Relaxed structures: F-43m InAs(110) on Fm-3m CaTe(100)

3 cells of InAs(110) on 4 of CaTe(100), with [001] along [001]; the film is strained by +4.5% and −1.5% in the plane and −1.5% along its normal. The learned potential PET-MAD placed the film on the substrate, for up to three pairs of terminations. DFT then relaxed up to 6 Å on each side of the interface, with the rest of the substrate held and the rest of the film rigid, and the same atoms of each slab alone.

The interface (33 As, 24 Ca, 33 In and 24 Te atoms), relaxed in r2SCAN+rVV10:
114
Lattice="4.497 4.497 0 -8.994 8.994 0 0 0 53.76" pbc="T T F"
Te -4.494 4.496 6.709
Te 0.003 4.496 6.709
Te -8.991 8.993 6.709
Te -4.494 8.993 6.709
Ca -2.244 2.248 6.873
Ca -6.741 6.745 6.873
Ca -2.244 6.745 6.873
Ca -6.741 11.242 6.873
Ca -4.49 4.5 9.914
Ca 0.007 4.5 9.914
Ca -8.987 8.997 9.914
Ca -4.49 8.997 9.914
Te -2.246 2.25 9.966
Te 2.251 2.25 9.966
Te -6.743 6.747 9.966
Te -2.246 6.747 9.966
Te 0 0 13.12
Ca -2.248 2.248 13.12
Ca 2.249 2.248 13.12
Te -4.497 4.497 13.12
Te 0 4.497 13.12
Ca -6.746 6.745 13.12
Ca -2.248 6.745 13.12
Te -4.497 8.994 13.12
Ca 0 0 16.299
Te -2.248 2.248 16.299
Te 2.249 2.248 16.299
Ca -4.497 4.497 16.299
Ca 0 4.497 16.299
Te -6.746 6.745 16.299
Te -2.248 6.745 16.299
Ca -4.497 8.994 16.299
Ca -2.211 2.288 19.442
Te 0.04 4.54 19.442
Ca 2.198 2.239 19.478
Ca -2.261 6.697 19.477
Ca -6.729 6.765 19.471
Te -4.481 9.013 19.469
Te -0.036 8.971 19.499
Te -4.521 13.457 19.498
Te -2.103 2.397 22.515
Ca -4.44 9.054 22.536
Ca 0.133 4.635 22.579
Te -6.678 6.818 22.603
Ca -0.103 8.929 22.691
Ca -4.566 13.392 22.69
Te 2.099 2.175 22.802
Te -2.326 6.601 22.801
As 1.058 5.578 25.459
As -1.687 8.829 25.556
As -4.679 11.83 25.559
In 1.731 3.083 25.885
In -1.437 6.245 25.885
In -4.128 9.387 26.241
In 2.155 6.68 27.608
As 0.308 1.865 27.74
As -2.663 4.832 27.742
In -5.237 5.307 27.8
In -8.213 8.285 27.804
As -5.575 7.945 27.851
In 1.452 3.028 29.864
As 1.128 5.658 29.858
In -1.502 5.982 29.864
As -1.862 8.631 29.904
As -4.894 11.661 29.904
In -4.462 9.062 29.973
As 0.363 1.895 32.01
In -2.26 2.269 32.01
As -2.635 4.893 32.01
In -5.258 5.267 32.01
As -5.633 7.891 32.01
In -8.256 8.265 32.01
In 1.487 3.019 34.13
As 1.113 5.642 34.13
In -1.511 6.017 34.13
As -1.885 8.64 34.13
In -4.509 9.015 34.13
As -4.883 11.638 34.13
As 0.363 1.895 36.249
In -2.26 2.269 36.249
As -2.635 4.893 36.249
In -5.258 5.267 36.249
As -5.633 7.891 36.249
In -8.256 8.265 36.249
In 1.487 3.019 38.368
As 1.113 5.642 38.368
In -1.511 6.017 38.368
As -1.885 8.64 38.368
In -4.509 9.015 38.368
As -4.883 11.638 38.368
As 0.363 1.895 40.488
In -2.26 2.269 40.488
As -2.635 4.893 40.488
In -5.258 5.267 40.488
As -5.633 7.891 40.488
In -8.256 8.265 40.488
In 1.507 3.029 42.57
As 1.141 5.661 42.63
In -1.491 6.027 42.57
As -1.857 8.659 42.63
In -4.489 9.025 42.57
As -4.855 11.657 42.63
As 0.368 1.879 44.698
As -2.63 4.878 44.698
As -5.628 7.875 44.698
In -2.251 2.259 44.812
In -5.249 5.257 44.812
In -8.247 8.255 44.812
In 1.81 3.32 46.322
In -1.188 6.318 46.322
In -4.186 9.316 46.322
As 1.246 5.752 47.062
As -1.752 8.75 47.062
As -4.75 11.748 47.062

The strained slab of F-43m InAs(110) alone (33 As and 33 In atoms), relaxed in r2SCAN+rVV10:
66
Lattice="4.497 4.497 0 -8.994 8.994 0 0 0 35.84" pbc="T T F"
As 1.244 5.772 7.095
As -1.754 8.77 7.095
As -4.752 11.768 7.095
In 1.813 3.343 7.843
In -1.185 6.341 7.843
In -4.183 9.339 7.843
In -2.259 2.271 9.348
In -5.257 5.269 9.348
In -8.255 8.267 9.348
As 0.363 1.895 9.465
As -2.635 4.893 9.465
As -5.633 7.891 9.465
As 1.137 5.673 11.537
As -1.861 8.671 11.537
As -4.859 11.669 11.537
In 1.503 3.042 11.593
In -1.495 6.04 11.593
In -4.493 9.038 11.593
As 0.361 1.907 13.68
In -2.262 2.282 13.68
As -2.637 4.905 13.68
In -5.261 5.28 13.68
As -5.635 7.903 13.68
In -8.258 8.278 13.68
In 1.485 3.031 15.8
As 1.11 5.654 15.8
In -1.513 6.029 15.8
As -1.888 8.652 15.8
In -4.511 9.027 15.8
As -4.886 11.65 15.8
As 0.361 1.907 17.919
In -2.262 2.282 17.919
As -2.637 4.905 17.919
In -5.261 5.28 17.919
As -5.635 7.903 17.919
In -8.258 8.278 17.919
In 1.485 3.031 20.039
As 1.11 5.654 20.039
In -1.513 6.029 20.039
As -1.888 8.652 20.039
In -4.511 9.027 20.039
As -4.886 11.65 20.039
As 0.361 1.907 22.158
In -2.262 2.282 22.158
As -2.637 4.905 22.158
In -5.261 5.28 22.158
As -5.635 7.903 22.158
In -8.258 8.278 22.158
In 1.504 3.041 24.241
In -1.494 6.039 24.241
In -4.492 9.037 24.241
As 1.139 5.673 24.3
As -1.859 8.671 24.3
As -4.857 11.669 24.3
As 0.366 1.892 26.368
As -2.632 4.89 26.368
As -5.63 7.888 26.368
In -2.254 2.271 26.482
In -5.252 5.269 26.482
In -8.25 8.267 26.482
In 1.807 3.332 27.992
In -1.191 6.33 27.992
In -4.189 9.328 27.992
As 1.243 5.764 28.733
As -1.755 8.762 28.733
As -4.753 11.76 28.733
